Relaxed point defects in Ba2Sc2O5 (Ima2)

Each is one defect in a periodic cell, named by the atoms that it adds and removes. Nearby atoms may have rearranged, and its site needn't be the most stable one. Unless it was free, the lattice is the bulk crystal's, which may come from another functional.

One Ba vacancy (Ba19O50Sc20, net moment 1.8 μB), relaxed in r2SCAN:
89
Lattice="-8.1557 3.0318 8.9027 0 6.0636 17.8054 16.3114 6.0636 -11.8703" pbc="T T T"
O 14.062 5.756 -9.017
O 16.176 7.568 -7.434
O 12.234 7.048 -6.894
Ba 10 5.945 -5.948
O 8.067 4.522 -4.464
O 12.278 8.083 -3.964
O 10.405 5.657 -3.056
Ba 6.377 2.967 -2.979
Sc 8.272 6.051 -2.988
O 8.057 4.56 -1.495
O 8.298 7.509 -1.461
O 4.124 5.133 -0.921
O 2.192 2.984 -0.114
Sc 8.309 9.116 -0.067
O 14.079 9.394 -0.073
Ba 6.382 6.178 -0.016
Sc 4.089 3.458 0.143
Sc 12.223 8.692 0.156
O 10.382 9.433 0.152
O -0.114 1.575 1.511
O 8.292 7.589 1.452
O 4.119 3.975 2.048
Sc 8.149 6.067 2.949
O 2.254 6.332 2.865
O 5.927 6.377 2.876
Ba 6.352 9.038 2.927
Ba 1.816 2.959 2.957
Ba 9.959 9.183 2.961
Sc 4.099 5.638 3.12
O 0.134 4.562 4.437
O 8.268 7.572 4.428
O 8.01 10.63 4.433
O 4.094 5.067 5.009
O -2.247 3.349 5.83
Sc -0.018 3.032 5.908
Ba 1.805 6.09 5.942
O 5.892 8.823 5.874
Sc 8.113 9.101 5.906
O 10.392 9.393 5.857
Ba 9.932 12.037 5.924
Ba 14.678 12.039 5.917
Ba 6.352 6.166 5.953
Sc -4.109 2.649 6.08
Sc 4.021 9.561 6.095
O 0.106 4.522 7.41
O 8.021 10.596 7.401
O 4.069 10.045 8.022
O -2.222 5.765 8.78
O 2.226 6.316 8.811
O 10.382 11.816 8.8
Ba -1.841 3.111 8.893
Sc -0.027 6.048 8.885
Ba 1.822 8.968 8.921
Ba 6.357 8.976 8.888
Sc 8.16 12.111 8.881
Sc 4.084 5.615 9.046
Sc 12.235 12.532 9.025
O 0.109 4.56 10.387
O -0.129 7.556 10.382
O 8.047 10.617 10.373
O 8.315 13.611 10.395
O 4.108 11.16 10.956
Ba 1.804 6.148 11.844
O 2.239 8.811 11.771
O 5.937 8.8 11.803
Ba -1.777 5.967 11.933
Ba 6.379 12.214 11.878
Sc 4.09 9.506 12.027
O -0.128 7.61 13.344
O 8.305 13.607 13.296
O 4.09 10.078 13.916
O 2.239 6.413 14.554
O -2.254 5.715 14.73
O 5.95 12.426 14.737
O -5.938 5.78 14.78
Sc 0.172 6.088 14.849
Ba 1.811 9.045 14.843
Sc -4.063 6.44 15.011
Sc 4.104 11.749 14.988
O -0.136 7.609 16.245
O 0.092 10.641 16.288
O -4.041 6.959 16.915
O -2.271 9.399 17.695
Sc 0.123 9.043 17.781
Ba 1.789 12.172 17.774
O 0.109 10.593 19.281
O -4.079 8.15 19.854
Sc 0.004 12.116 20.742
Ba -1.791 9.168 20.759
